Relaxed structures from a DFT study of a Ga dangling bond (backed by three N) near the interface of Al2O3 on Al0.25Ga0.75N(0001)

They can include metastable forms and reference structures, such as a clean host or a free molecule. Learned potentials proposed many of the starting structures, and made any amorphous part.

A reaction's end (Al71Ga56H5N75O79, net moment 1 μB), relaxed in r2SCAN:
286
Lattice="11.4785 0 0 -0.4415 11.47 0 -0.3357 -0.4538 23.5157" pbc="T T T"
N 3.483 0.889 0.013
N 5.57 3.181 0.037
N 2.521 4.001 0.118
N 10.942 4.796 0.11
N 7.837 5.497 0.066
N 0.792 10.094 0.059
N 0.347 1.684 0.195
N 8.716 2.4 0.15
N 4.703 6.293 0.199
N 6.913 8.596 0.184
N 6.528 0.167 0.314
N 1.728 7.083 0.275
N 10.033 7.846 0.325
N 3.94 9.333 0.252
N 9.104 10.924 0.327
Al 5.166 1.46 0.725
Ga 2.172 2.181 0.722
Ga 10.467 3.009 0.748
Ga 7.342 3.722 0.687
Ga 4.313 4.467 0.764
Ga 1.212 5.256 0.801
Ga 9.565 6.001 0.808
Ga 6.531 6.765 0.778
Al 3.479 7.576 0.842
Ga 0.347 8.355 0.849
Ga 2.556 10.626 0.757
Ga 10.947 11.341 0.804
Al 8.275 0.722 0.88
Ga 8.659 9.094 0.898
Al 5.657 9.839 0.858
N 5.163 1.395 2.67
N 2.144 2.17 2.697
N 10.507 2.971 2.703
N 7.389 3.727 2.686
N 4.307 4.491 2.724
N 6.514 6.8 2.734
N 3.389 7.561 2.729
N 5.653 9.895 2.745
N 2.543 10.67 2.719
N 10.939 11.373 2.748
N 8.231 0.685 2.759
N 1.231 5.305 2.755
N 9.604 6.014 2.762
N 0.386 8.308 2.79
N 8.716 9.092 2.815
Al 6.494 0.186 3.339
Al 3.435 0.934 3.333
Ga 5.63 3.195 3.318
Ga 2.539 3.977 3.34
Ga 4.744 6.285 3.349
Ga 3.861 9.365 3.344
Ga 0.357 1.699 3.352
Ga 8.727 2.477 3.353
Ga 10.942 4.747 3.378
Ga 7.824 5.503 3.356
Al 1.675 7.046 3.371
Ga 10.061 7.808 3.379
Ga 6.944 8.581 3.403
Ga 0.8 10.117 3.394
Ga 9.155 10.893 3.391
N 6.516 0.18 5.241
N 3.4 0.898 5.25
N 0.307 1.722 5.311
N 8.778 2.476 5.313
N 5.64 3.215 5.277
N 2.538 3.976 5.294
N 10.922 4.705 5.339
N 7.806 5.544 5.31
N 4.79 6.315 5.307
N 1.661 7.035 5.269
N 10.03 7.838 5.33
N 3.836 9.387 5.295
N 0.821 10.127 5.341
N 9.166 10.84 5.345
N 6.985 8.562 5.355
Ga 8.28 0.681 5.926
Ga 5.17 1.431 5.9
Ga 2.093 2.191 5.942
Al 10.499 2.958 5.947
Ga 7.41 3.733 5.916
Ga 4.314 4.507 5.887
Ga 1.218 5.255 5.947
Ga 9.602 6.026 5.918
Al 6.526 6.806 5.907
Ga 3.425 7.582 5.913
Ga 0.343 8.325 5.931
Al 8.731 9.086 5.929
Ga 5.629 9.868 5.913
Al 2.549 10.633 5.92
Ga 11.384 -0.082 5.959
N 4.268 4.497 7.829
N 6.533 6.806 7.794
N 8.755 9.098 7.825
N 2.573 10.608 7.819
N -0.059 -0.052 7.92
N 8.283 0.707 7.889
N 5.158 1.447 7.852
N 2.056 2.227 7.921
N 10.496 2.903 7.86
N 7.437 3.699 7.871
N 1.251 5.226 7.923
N 9.618 6.013 7.861
N 3.432 7.625 7.866
N 0.348 8.312 7.878
N 5.587 9.876 7.863
Ga 5.625 3.237 8.438
Ga 4.758 6.3 8.41
Ga 6.965 8.616 8.437
Ga 6.499 0.194 8.503
Ga 3.394 0.922 8.51
Al 0.329 1.688 8.541
Al 8.746 2.45 8.466
Al 2.57 3.97 8.476
Ga 10.907 4.72 8.504
Ga 7.841 5.523 8.466
Ga 1.68 7.052 8.505
Ga 10.06 7.793 8.506
Al 3.858 9.379 8.472
Ga 0.815 10.09 8.52
Ga 9.191 10.884 8.505
N 4.77 6.281 10.33
N 8.773 2.482 10.354
N 5.599 3.274 10.375
N 2.651 3.981 10.386
N 7.817 5.539 10.415
N 6.945 8.694 10.371
N 3.864 9.413 10.371
N 6.442 0.206 10.473
N 3.362 0.893 10.481
N 0.299 1.678 10.495
N 10.881 4.698 10.475
N 1.698 7.029 10.48
N 10.07 7.758 10.455
N 0.876 10.033 10.477
N 9.221 10.882 10.455
Ga 7.397 3.724 10.918
Ga 1.237 5.202 10.89
Ga 5.112 1.524 11.039
Al 10.457 2.935 11.049
Al 4.378 4.566 10.982
Ga 6.507 6.863 10.954
Ga 3.498 7.596 10.975
Ga 8.753 9.104 11
Al 5.605 9.899 10.987
Ga 8.26 0.694 11.104
Ga 2.079 2.232 11.064
Ga 0.348 8.257 11.149
Al 2.565 10.601 11.116
Ga -0.03 -0.207 11.152
Ga 9.546 6.008 11.176
O 4.729 4.776 12.742
O 1.173 4.994 12.722
O 6.611 7.324 12.723
O 5.375 9.882 12.731
O 7.313 3.391 12.756
O 3.876 7.475 12.781
O 9.081 8.956 12.823
H 9.608 0.532 12.855
O 4.711 2.047 12.853
O 10.388 3.029 12.872
O -0.119 10.615 12.944
O 2.637 10.798 12.916
H 10.344 0.422 13.021
O 1.852 2.43 12.979
O 9.013 6.1 13.014
O 0.239 7.854 13.049
Al 5.664 3.41 13.627
Al 8.168 7.64 13.554
Al 8.738 2.886 13.74
Al 0.503 3.575 13.668
Al 5.338 8.265 13.695
Al 3.979 6.028 13.809
Al 0.838 6.365 13.79
Al 4.206 10.701 13.814
Al 3.291 2.183 13.993
Al 10.599 9.172 13.951
Al 1.154 11.151 14.196
O 8.596 1.296 14.576
O -0.362 5.34 14.602
O 2.402 6.176 14.666
O 5.495 0.412 14.811
O 4.107 3.573 14.84
Al 9.336 5.701 14.808
O 6.973 8.55 14.75
O 5.107 6.76 14.918
O 4.262 9.29 14.865
O 3.034 0.735 15.031
O 0.388 0.798 14.996
O 9.615 7.6 14.989
O 6.634 2.942 15.1
O 9.01 3.951 15.068
O 0.76 9.654 15.142
O 9.468 10.201 15.091
Al 10.106 0.467 15.203
Al 6.992 1.108 15.427
O 0.861 3.346 15.397
O 7.527 5.858 15.534
Al 8.002 9.551 15.833
Al 6.511 7.236 16.016
Al 7.48 4.147 16.19
Al -0.112 4.734 16.336
Al 4.462 0.762 16.356
Al 2.349 6.358 16.433
O 7.246 11.017 16.386
Al 0.532 1.908 16.517
Al 4.34 3.879 16.584
Al 4.027 9.029 16.555
O 10.264 1.308 16.722
O 2.513 8.104 16.744
O 9.747 5.693 16.819
Al 0.99 9.121 16.79
O 0.734 6.14 16.888
Al 9.648 7.477 16.909
O 6.118 1.336 17.035
O 7.989 8.181 16.978
O 3.804 2.288 17.142
O 5.917 4.44 17.238
O 5.308 7.948 17.224
O 3.261 5.126 17.303
O 10.804 8.783 17.306
O 3.928 10.661 17.29
O -0.219 3.402 17.543
O 8.472 3.707 17.672
Al 7.145 0.287 17.916
O 1.474 1.294 17.949
Al 9.596 2.384 17.936
O 1.564 9.809 18.378
O 8.474 1.101 18.634
Al 9.072 5.248 18.557
Al 3.295 2.253 18.833
O 9.716 7.121 18.866
Al 5.058 7.583 18.946
Al 10.26 9.204 18.981
Al 1.501 -0.076 19.089
Al 5.885 4.555 19.06
O 5.882 10.707 19.078
O 2.098 3.583 19.208
Al 2.912 5.223 19.244
O 8.663 10.019 19.207
Al 4.063 10.573 19.208
O -0.65 10.919 19.185
Al 0.267 3.355 19.324
O 4.637 5.922 19.317
O 3.734 8.731 19.266
O 1.677 6.564 19.364
O 3.382 0.537 19.461
O 10.541 2.056 19.467
O 4.793 3.193 19.538
O 10.638 4.841 19.492
Al 1.936 8.368 19.532
Al 9.827 0.388 19.558
O 7.522 5.132 19.578
Al -0.19 6.574 19.693
Al 7.088 9.608 19.721
O 6.487 8.011 19.805
O 0.108 8.429 19.958
O 1.567 -0.337 21.017
O 6.701 1.987 21.221
O 0.532 3.515 21.213
O 3.027 5.037 21.173
O 3.967 10.536 21.185
O 9.277 0.527 21.287
O 2.037 8.592 21.35
O 3.394 2.206 21.423
Al 5.219 2.852 21.429
O 5.783 4.678 21.423
Al 3.166 0.38 21.548
O 8.921 3.765 21.469
Al 7.58 5.049 21.514
O 10.805 6.285 21.457
O 7.212 9.682 21.494
O 8.007 6.845 21.606
O 4.809 7.561 21.597
O 10.003 9.197 21.617
Al 0.459 9.523 21.624
Al 10.581 4.46 21.707
Al 8.32 2.036 21.769
Al 2.223 3.553 21.752
Al 4.454 5.814 21.845
Al 6.612 7.994 21.754
Al 3.66 8.927 21.902
Al 9.618 7.458 22.014
Al 8.729 10.395 22.023
H 0.007 1.208 22.689
H 6.222 -0.304 22.804
H 1.356 6.651 22.769

A reaction's end (Al71Ga56H5N75O79, net moment 1 μB), relaxed in r2SCAN:
286
Lattice="11.4785 0 0 -0.4415 11.47 0 -0.3357 -0.4538 23.5157" pbc="T T T"
N 3.484 0.888 0.015
N 5.57 3.18 0.038
N 8.715 2.4 0.149
N 2.522 4.002 0.122
N 10.941 4.797 0.112
N 7.836 5.497 0.066
N 0.794 10.093 0.06
N 0.348 1.685 0.196
N 4.703 6.292 0.203
N 6.913 8.595 0.185
N 6.528 0.166 0.315
N 1.727 7.083 0.276
N 10.033 7.846 0.325
N 3.94 9.33 0.254
N 9.106 10.923 0.329
Al 5.167 1.461 0.726
Ga 2.174 2.181 0.722
Ga 10.467 3.009 0.747
Ga 7.341 3.722 0.686
Ga 4.314 4.466 0.766
Ga 1.212 5.256 0.803
Ga 9.563 6.002 0.808
Ga 6.532 6.765 0.78
Al 3.478 7.575 0.845
Ga 2.557 10.626 0.759
Ga 10.949 11.342 0.805
Al 8.275 0.722 0.879
Ga 0.347 8.355 0.85
Ga 8.659 9.094 0.899
Al 5.657 9.839 0.859
N 5.162 1.396 2.671
N 2.144 2.172 2.698
N 10.506 2.973 2.702
N 7.388 3.729 2.686
N 4.306 4.493 2.726
N 6.513 6.802 2.735
N 3.388 7.562 2.732
N 5.651 9.896 2.746
N 2.543 10.672 2.72
N 10.94 11.375 2.748
N 8.231 0.686 2.758
N 1.23 5.307 2.756
N 9.602 6.017 2.762
N 0.385 8.309 2.792
N 8.715 9.094 2.816
Al 6.493 0.187 3.339
Al 3.434 0.935 3.335
Ga 5.629 3.196 3.318
Ga 2.538 3.979 3.341
Ga 3.86 9.367 3.346
Ga 0.356 1.702 3.351
Ga 8.726 2.479 3.352
Ga 10.941 4.75 3.377
Ga 7.822 5.506 3.356
Ga 4.743 6.286 3.351
Al 1.673 7.048 3.374
Ga 10.06 7.81 3.381
Ga 6.942 8.583 3.404
Ga 0.799 10.118 3.394
Ga 9.154 10.895 3.39
N 6.514 0.183 5.24
N 3.398 0.9 5.253
N 0.306 1.726 5.31
N 8.777 2.481 5.312
N 5.637 3.218 5.277
N 2.536 3.98 5.295
N 10.921 4.71 5.338
N 7.804 5.55 5.31
N 4.788 6.319 5.309
N 1.658 7.04 5.272
N 10.027 7.843 5.332
N 3.833 9.391 5.298
N 0.819 10.13 5.341
N 9.165 10.843 5.344
N 6.982 8.567 5.356
Ga 8.278 0.685 5.923
Ga 5.169 1.434 5.901
Ga 2.092 2.195 5.942
Al 10.499 2.963 5.944
Ga 7.408 3.739 5.913
Ga 4.313 4.511 5.888
Ga 1.216 5.259 5.948
Ga 9.599 6.03 5.918
Al 6.523 6.811 5.908
Ga 3.422 7.585 5.914
Ga 0.34 8.331 5.935
Al 8.728 9.09 5.929
Ga 5.626 9.873 5.914
Al 2.545 10.636 5.924
Ga 11.383 -0.078 5.957
N 4.266 4.501 7.83
N 6.529 6.814 7.796
N 8.749 9.104 7.825
N 2.564 10.612 7.825
N -0.06 -0.045 7.917
N 8.282 0.713 7.885
N 5.157 1.451 7.854
N 2.055 2.233 7.922
N 10.497 2.911 7.854
N 7.433 3.707 7.866
N 1.248 5.231 7.925
N 9.614 6.018 7.862
N 3.429 7.63 7.867
N 0.343 8.321 7.884
N 5.582 9.884 7.864
Ga 5.624 3.242 8.438
Ga 4.754 6.305 8.413
Ga 6.958 8.624 8.441
Ga 6.499 0.2 8.503
Ga 3.392 0.926 8.511
Al 0.328 1.694 8.54
Al 8.746 2.46 8.454
Al 2.569 3.975 8.477
Ga 10.904 4.726 8.504
Ga 7.836 5.53 8.466
Ga 1.675 7.059 8.505
Ga 10.053 7.799 8.507
Al 3.854 9.384 8.472
Ga 0.805 10.099 8.534
Ga 9.193 10.889 8.495
N 8.777 2.487 10.334
N 4.763 6.286 10.333
N 5.6 3.279 10.375
N 2.651 3.985 10.388
N 7.808 5.545 10.415
N 6.933 8.704 10.375
N 3.856 9.422 10.368
N 9.218 10.892 10.444
N 6.462 0.22 10.473
N 3.366 0.895 10.483
N 0.301 1.688 10.491
N 10.875 4.705 10.477
N 1.69 7.036 10.479
N 10.055 7.769 10.453
N 0.848 10.05 10.5
Ga 7.402 3.724 10.917
Ga 1.234 5.207 10.889
Ga 8.286 0.69 11.042
Ga 5.119 1.524 11.031
Al 10.457 2.938 11.043
Al 4.379 4.57 10.984
Ga 6.498 6.871 10.957
Ga 3.491 7.606 10.976
Ga 8.736 9.12 11.011
Al 5.6 9.917 11.005
Ga 2.082 2.235 11.066
Ga 0.334 8.261 11.144
Al 2.551 10.602 11.112
Ga -0.058 -0.178 11.184
Ga 9.536 6.017 11.172
H 8.418 0.861 12.591
H 7.512 10.775 12.604
O 4.738 4.763 12.746
O 1.173 4.995 12.72
O 6.588 7.347 12.725
O 5.278 9.893 12.734
O 7.333 3.375 12.752
O 3.857 7.468 12.782
O 9.09 8.925 12.825
O 4.735 2.023 12.854
O 10.414 2.984 12.868
O 2.567 10.784 12.909
O 1.87 2.426 12.989
O 8.996 6.096 13.007
O 0.239 7.874 13.048
O -0.259 10.726 12.99
Al 5.69 3.392 13.626
Al 8.148 7.633 13.559
Al 8.765 2.841 13.734
Al 0.516 3.571 13.67
Al 5.301 8.286 13.702
Al 3.98 6.022 13.805
Al 0.839 6.373 13.784
Al 4.135 10.736 13.851
Al 3.317 2.169 13.988
Al 10.575 9.178 13.953
Al 1.13 11.152 14.18
O 8.686 1.272 14.622
O -0.362 5.344 14.594
O 2.401 6.166 14.664
O 5.548 0.389 14.822
O 4.136 3.55 14.84
Al 9.333 5.692 14.792
O 6.958 8.557 14.756
O 5.096 6.767 14.919
O 4.224 9.299 14.878
O 3.107 0.681 14.99
O 9.024 3.94 15.049
O 9.603 7.589 14.989
O 0.439 0.798 15.062
O 6.677 2.907 15.088
O 0.745 9.646 15.121
O 9.471 10.185 15.118
Al 10.165 0.438 15.261
Al 7.042 1.083 15.441
O 0.863 3.351 15.404
O 7.52 5.845 15.516
Al 7.997 9.54 15.846
Al 6.505 7.227 16.011
Al 7.497 4.132 16.178
Al -0.118 4.737 16.332
Al 4.514 0.754 16.36
Al 2.348 6.351 16.431
O 7.267 11.009 16.418
Al 0.551 1.926 16.554
Al 4.346 3.868 16.584
Al 4.022 9.028 16.569
O 2.506 8.099 16.745
O 10.306 1.277 16.782
O 9.742 5.684 16.816
Al 0.985 9.117 16.775
O 0.731 6.14 16.885
Al 9.647 7.468 16.905
O 6.149 1.34 17.044
O 7.983 8.162 16.98
O 3.812 2.27 17.127
O 5.926 4.426 17.226
O 5.306 7.943 17.224
O 3.263 5.115 17.296
O 10.802 8.779 17.298
O 3.949 10.663 17.304
O -0.212 3.406 17.55
O 8.482 3.698 17.666
Al 7.159 0.29 17.94
O 1.509 1.322 17.991
Al 9.606 2.382 17.953
O 1.564 9.81 18.364
Al 9.072 5.245 18.555
O 8.481 1.109 18.658
Al 3.261 2.235 18.808
O 9.72 7.116 18.861
Al 5.062 7.58 18.946
Al 5.883 4.545 19.049
Al 10.268 9.206 18.973
Al 1.514 -0.082 19.102
O 5.895 10.707 19.095
O 2.098 3.591 19.209
Al 2.919 5.22 19.245
O 8.673 10.019 19.205
Al 4.078 10.572 19.22
O -0.639 10.921 19.181
Al 0.271 3.363 19.336
O 4.642 5.917 19.308
O 3.737 8.731 19.263
O 1.681 6.562 19.36
O 3.393 0.529 19.473
O 10.554 2.059 19.483
O 4.781 3.19 19.526
O 10.636 4.841 19.496
Al 1.939 8.367 19.524
Al 9.841 0.39 19.566
O 7.52 5.123 19.572
Al -0.188 6.573 19.69
Al 7.101 9.601 19.723
O 6.49 8.007 19.806
O 0.112 8.429 19.951
O 1.573 -0.343 21.02
O 6.7 1.988 21.218
O 0.536 3.524 21.219
O 3.032 5.038 21.175
O 3.975 10.53 21.193
O 9.283 0.525 21.292
O 2.039 8.588 21.345
O 3.394 2.205 21.43
Al 5.214 2.85 21.416
O 5.782 4.675 21.421
Al 3.173 0.378 21.55
O 8.921 3.764 21.469
Al 7.579 5.045 21.511
O 10.809 6.287 21.456
O 7.223 9.674 21.495
O 8.009 6.841 21.604
O 4.812 7.557 21.596
O 10.01 9.195 21.618
Al 0.463 9.517 21.626
Al 10.58 4.463 21.71
Al 8.32 2.035 21.767
Al 2.227 3.555 21.755
Al 6.614 7.99 21.755
Al 4.457 5.81 21.85
Al 3.66 8.921 21.905
Al 9.619 7.457 22.014
Al 8.735 10.393 22.027
H 0.008 1.209 22.689
H 6.221 -0.305 22.804
H 1.356 6.651 22.771

A reaction's end (Al71Ga56H5N75O79, net moment 1 μB), relaxed in HSE06:
286
Lattice="11.4785 0 0 -0.4415 11.47 0 -0.3357 -0.4538 23.5157" pbc="T T T"
N 3.481 0.889 0.015
N 5.567 3.183 0.044
N 2.52 4 0.117
N 10.943 4.796 0.115
N 7.835 5.497 0.072
N 0.791 10.095 0.064
N 0.347 1.685 0.204
N 8.716 2.401 0.158
N 4.701 6.293 0.204
N 6.911 8.597 0.188
N 6.526 0.167 0.321
N 1.726 7.085 0.282
N 10.032 7.846 0.327
N 3.938 9.334 0.253
N 9.104 10.925 0.327
Al 5.164 1.461 0.728
Ga 2.173 2.182 0.724
Ga 7.34 3.721 0.689
Ga 10.468 3.009 0.754
Ga 4.309 4.468 0.766
Ga 1.213 5.257 0.803
Ga 9.564 6.002 0.808
Ga 6.529 6.767 0.779
Al 3.478 7.578 0.846
Ga 2.556 10.627 0.758
Ga 10.946 11.342 0.808
Al 8.274 0.721 0.883
Ga 0.347 8.356 0.852
Ga 8.658 9.096 0.898
Al 5.655 9.839 0.862
N 5.161 1.396 2.673
N 2.143 2.172 2.7
N 10.506 2.972 2.707
N 7.388 3.728 2.689
N 4.305 4.493 2.726
N 6.513 6.801 2.736
N 3.39 7.563 2.733
N 5.651 9.894 2.748
N 2.542 10.671 2.72
N 8.232 0.685 2.762
N 1.23 5.304 2.757
N 9.603 6.015 2.763
N 0.384 8.31 2.793
N 8.715 9.093 2.815
N 10.938 11.373 2.751
Al 6.493 0.186 3.338
Al 3.433 0.934 3.334
Ga 5.628 3.196 3.318
Ga 2.54 3.978 3.343
Ga 4.743 6.286 3.35
Ga 3.859 9.369 3.345
Ga 0.356 1.7 3.353
Ga 8.725 2.478 3.353
Ga 10.941 4.749 3.379
Ga 7.822 5.505 3.355
Al 1.674 7.046 3.371
Ga 10.059 7.808 3.38
Ga 6.944 8.581 3.404
Ga 0.8 10.118 3.396
Ga 9.154 10.892 3.393
N 6.516 0.181 5.24
N 3.399 0.9 5.252
N 0.306 1.723 5.312
N 8.776 2.477 5.314
N 5.638 3.216 5.277
N 2.538 3.977 5.296
N 10.921 4.707 5.34
N 7.806 5.545 5.31
N 4.789 6.316 5.308
N 1.661 7.036 5.27
N 10.029 7.839 5.331
N 3.835 9.388 5.296
N 0.82 10.129 5.342
N 9.166 10.841 5.346
N 6.983 8.564 5.355
Ga 8.28 0.682 5.925
Ga 5.17 1.431 5.898
Ga 2.091 2.194 5.942
Al 10.498 2.959 5.945
Ga 7.409 3.735 5.915
Ga 4.314 4.508 5.887
Ga 1.218 5.255 5.946
Ga 9.599 6.027 5.919
Al 6.525 6.807 5.906
Ga 3.424 7.584 5.912
Ga 0.343 8.327 5.93
Al 8.731 9.087 5.929
Ga 5.627 9.87 5.911
Al 2.549 10.634 5.918
Ga 11.383 -0.079 5.961
N 4.266 4.498 7.829
N 6.532 6.808 7.795
N 8.754 9.101 7.826
N 2.572 10.61 7.818
N -0.059 -0.051 7.92
N 8.282 0.708 7.888
N 5.157 1.448 7.85
N 2.055 2.229 7.92
N 10.495 2.906 7.858
N 7.434 3.702 7.869
N 1.249 5.228 7.922
N 9.617 6.014 7.861
N 3.432 7.625 7.865
N 0.348 8.313 7.878
N 5.587 9.878 7.86
Ga 5.623 3.238 8.436
Ga 4.757 6.301 8.41
Ga 6.963 8.618 8.433
Ga 6.497 0.196 8.501
Ga 3.394 0.924 8.507
Al 0.328 1.691 8.54
Al 8.745 2.453 8.459
Al 2.569 3.972 8.475
Ga 10.906 4.72 8.502
Ga 7.841 5.525 8.464
Ga 1.68 7.054 8.504
Ga 10.06 7.795 8.503
Al 3.859 9.381 8.467
Ga 0.817 10.091 8.518
Ga 9.191 10.888 8.503
N 8.771 2.488 10.346
N 4.771 6.281 10.33
N 5.597 3.275 10.373
N 2.649 3.983 10.385
N 7.814 5.542 10.413
N 6.946 8.698 10.367
N 3.863 9.414 10.366
N 6.445 0.209 10.471
N 3.362 0.896 10.477
N 0.299 1.68 10.494
N 10.879 4.701 10.472
N 1.699 7.029 10.478
N 10.07 7.76 10.451
N 0.876 10.032 10.475
N 9.222 10.884 10.455
Ga 7.394 3.726 10.915
Ga 1.234 5.203 10.89
Ga 5.112 1.524 11.034
Al 10.454 2.938 11.043
Al 4.377 4.566 10.981
Ga 6.507 6.868 10.952
Ga 3.499 7.598 10.969
Ga 8.753 9.105 10.998
Al 5.603 9.903 10.982
Ga -0.028 -0.205 11.147
Ga 8.265 0.701 11.092
Ga 2.08 2.235 11.063
Ga 0.348 8.256 11.147
Al 2.566 10.604 11.111
Ga 9.542 6.011 11.172
O 4.72 4.771 12.747
O 1.161 4.991 12.72
O 6.617 7.338 12.718
O 5.368 9.889 12.725
O 4.713 2.042 12.846
O 7.306 3.39 12.751
O 3.885 7.481 12.772
O 9.088 8.955 12.819
H 9.63 0.535 12.909
O 10.383 3.027 12.867
O -0.114 10.616 12.941
O 2.636 10.8 12.91
O 1.858 2.433 12.979
O 9.012 6.108 13.011
O 0.242 7.851 13.048
H 10.364 0.394 13.053
Al 5.66 3.402 13.628
Al 8.173 7.645 13.553
Al 8.728 2.888 13.74
Al 0.499 3.57 13.664
Al 5.342 8.274 13.689
Al 3.987 6.042 13.8
Al 0.837 6.361 13.791
Al 4.2 10.706 13.814
Al 10.604 9.173 13.946
Al 3.298 2.169 13.988
Al 1.154 11.143 14.198
O 8.599 1.298 14.574
O -0.367 5.345 14.601
O 2.409 6.173 14.655
O 6.978 8.555 14.745
O 5.499 0.413 14.808
O 4.119 3.544 14.846
Al 9.333 5.706 14.806
O 5.113 6.772 14.91
O 4.266 9.295 14.863
O 3.045 0.72 15.022
O 0.397 0.791 15.005
O 9.607 7.603 14.99
O 6.646 2.94 15.094
O 9.005 3.959 15.06
O 0.756 9.646 15.141
O 9.476 10.204 15.085
Al 10.112 0.469 15.196
Al 6.997 1.105 15.422
O 0.838 3.342 15.392
O 7.526 5.861 15.545
Al 8.014 9.549 15.824
Al 6.515 7.246 16.009
Al 7.484 4.149 16.189
Al -0.117 4.733 16.331
Al 4.472 0.754 16.353
Al 2.354 6.348 16.425
O 7.257 11.014 16.375
Al 0.528 1.908 16.521
Al 4.345 3.862 16.589
Al 4.028 9.024 16.551
O 10.266 1.315 16.713
O 2.514 8.097 16.734
O 9.748 5.691 16.818
Al 0.987 9.106 16.786
O 0.741 6.133 16.873
Al 9.642 7.473 16.911
O 6.126 1.324 17.028
O 7.99 8.187 16.974
O 3.809 2.274 17.15
O 5.92 4.425 17.242
O 5.308 7.945 17.223
O 3.265 5.116 17.299
O 10.802 8.774 17.308
O 3.931 10.655 17.29
O -0.216 3.404 17.545
O 8.478 3.707 17.669
Al 7.153 0.275 17.906
Al 9.599 2.383 17.933
O 1.471 1.298 17.958
O 1.557 9.8 18.373
O 8.48 1.091 18.624
Al 9.075 5.242 18.558
Al 3.292 2.249 18.837
O 9.716 7.11 18.863
Al 5.055 7.585 18.946
Al 10.266 9.207 18.98
Al 1.503 -0.081 19.087
Al 5.883 4.554 19.061
O 5.886 10.703 19.073
O 2.1 3.581 19.217
Al 2.913 5.221 19.244
O 8.669 10.015 19.223
Al 4.064 10.569 19.204
O -0.65 10.92 19.186
Al 0.265 3.353 19.325
O 4.637 5.923 19.312
O 3.729 8.73 19.265
O 1.672 6.562 19.362
O 3.38 0.531 19.46
O 10.537 2.057 19.465
O 4.79 3.197 19.543
O 10.637 4.838 19.495
Al 1.931 8.366 19.533
Al 9.826 0.389 19.561
O 7.522 5.122 19.581
Al -0.196 6.57 19.694
Al 7.09 9.609 19.727
O 6.477 8.018 19.812
O 0.104 8.425 19.961
O 1.569 -0.343 21.015
O 6.701 2.002 21.232
O 0.531 3.518 21.213
O 3.031 5.036 21.173
O 3.965 10.533 21.182
O 9.271 0.528 21.287
O 2.033 8.59 21.349
O 3.394 2.201 21.422
Al 5.217 2.858 21.433
O 5.781 4.682 21.428
Al 3.165 0.375 21.546
O 8.921 3.765 21.479
Al 7.578 5.047 21.518
O 10.796 6.282 21.456
O 7.214 9.679 21.498
O 8.001 6.845 21.61
O 4.806 7.561 21.602
O 10.006 9.197 21.625
Al 0.46 9.522 21.628
Al 2.224 3.552 21.746
Al 10.58 4.46 21.71
Al 8.318 2.039 21.778
Al 4.453 5.814 21.85
Al 6.608 7.994 21.758
Al 3.656 8.926 21.901
Al 9.614 7.458 22.016
Al 8.729 10.395 22.022
H 0.006 1.21 22.7
H 6.221 -0.306 22.813
H 1.36 6.656 22.779
